Relaxed structures: Pm-3m KTaO3(110) on Fd-3m Ge(110)

1 cell of KTaO3(110) on 1 of Ge(110), with [001] along [1-10]; the film is strained by +0.5% and +0.5% in the plane and −0.2% along its normal. The learned potential PET-MAD placed the film on the substrate, for up to three pairs of terminations. DFT then relaxed up to 6 Å on each side of the interface, with the rest of the substrate held and the rest of the film rigid, and the same atoms of each slab alone.

The interface (22 Ge, 2 H, 7 K, 21 O and 7 Ta atoms), relaxed in r2SCAN+rVV10:
59
Lattice="4.0008 0 0 0 5.658 0 0 0 56" pbc="T T F"
H 0.011 1.942 6.767
H 2.002 5.136 6.764
Ge 0.004 2.852 8.009
Ge 2.004 4.229 8.009
Ge 2.004 0.001 9.981
Ge 0.004 1.418 9.98
Ge 0.002 2.829 11.983
Ge 2.003 4.246 11.983
Ge 2 0 13.984
Ge 0 1.415 13.984
Ge 0 2.829 15.984
Ge 2 4.244 15.984
Ge 2 0 17.985
Ge 0 1.415 17.985
Ge 0 2.829 19.985
Ge 2 4.244 19.985
Ge 2 0 21.985
Ge 0 1.415 21.985
Ge 3.995 2.826 24.007
Ge 1.995 4.245 23.977
Ge 3.99 1.38 25.987
Ge 1.99 5.629 26.007
Ge 3.985 3.023 27.836
Ge 1.976 4.431 28.12
O 0.052 2.221 29.585
K 2.107 0.549 30.787
Ta 0.131 3.199 31.192
O 2.086 3.337 31.203
O 0.079 4.865 32.267
O 0.09 1.893 32.49
Ta 0.086 0.35 33.873
O 2.089 0.393 33.851
K 2.095 3.202 33.913
O 0.088 1.787 35.248
O 0.09 4.594 35.199
K 2.089 0.355 36.669
Ta 0.089 3.184 36.669
O 2.089 3.184 36.669
O 0.089 1.769 38.074
O 0.089 4.598 38.074
Ta 0.089 0.355 39.479
O 2.089 0.355 39.479
K 2.089 3.184 39.479
O 0.089 1.769 40.884
O 0.089 4.598 40.884
K 2.089 0.355 42.289
Ta 0.089 3.184 42.289
O 2.089 3.184 42.289
O 0.089 1.769 43.694
O 0.089 4.598 43.694
Ta 0.091 0.307 45.105
O 2.089 0.363 45.07
K 2.09 3.182 45.051
O 0.088 1.9 46.388
O 0.09 4.872 46.673
Ta 0.084 3.096 47.785
O 2.089 3.412 47.856
K 2.087 0.438 48.427
O 0.088 2.028 49.221

The strained slab of Pm-3m KTaO3(110) alone (7 K, 21 O and 7 Ta atoms), relaxed in r2SCAN+rVV10:
35
Lattice="4.0008 0 0 0 5.658 0 0 0 33.6" pbc="T T F"
O 0.082 2.124 7.074
K 2.079 0.525 7.837
Ta 0.078 3.172 8.522
O 2.083 3.488 8.455
O 0.084 4.974 9.575
O 0.082 1.98 9.925
Ta 0.052 0.364 11.172
O 2.083 0.421 11.213
K 2.075 3.235 11.24
O 0.081 4.616 12.531
O 0.082 1.816 12.61
K 2.079 0.377 13.988
Ta 0.079 3.206 13.988
O 2.079 3.206 13.988
O 0.079 1.791 15.393
O 0.079 4.62 15.393
Ta 0.079 0.377 16.798
O 2.079 0.377 16.798
K 2.079 3.206 16.798
O 0.079 1.791 18.203
O 0.079 4.62 18.203
K 2.079 0.377 19.608
Ta 0.079 3.206 19.608
O 2.079 3.206 19.608
O 0.079 1.791 21.013
O 0.079 4.62 21.013
Ta 0.081 0.329 22.424
O 2.079 0.385 22.389
K 2.08 3.204 22.37
O 0.078 1.922 23.707
O 0.08 4.893 23.992
Ta 0.074 3.118 25.105
O 2.079 3.433 25.175
K 2.077 0.46 25.747
O 0.078 2.05 26.54
